Relaxed crystal structures

TaBe3 (R-3m), relaxed in LDA:
{"group": "R-3m", "cell": {"a": 4.482, "c": 20.592}, "sites": [["Ta", "3a", 0, 0, 0], ["Ta", "6c", 0, 0, 0.1401], ["Be", "3b", 0, 0, 0.5], ["Be", "6c", 0, 0, 0.3345], ["Be", "18h", 0.1636, 0.8364, 0.2523]]}
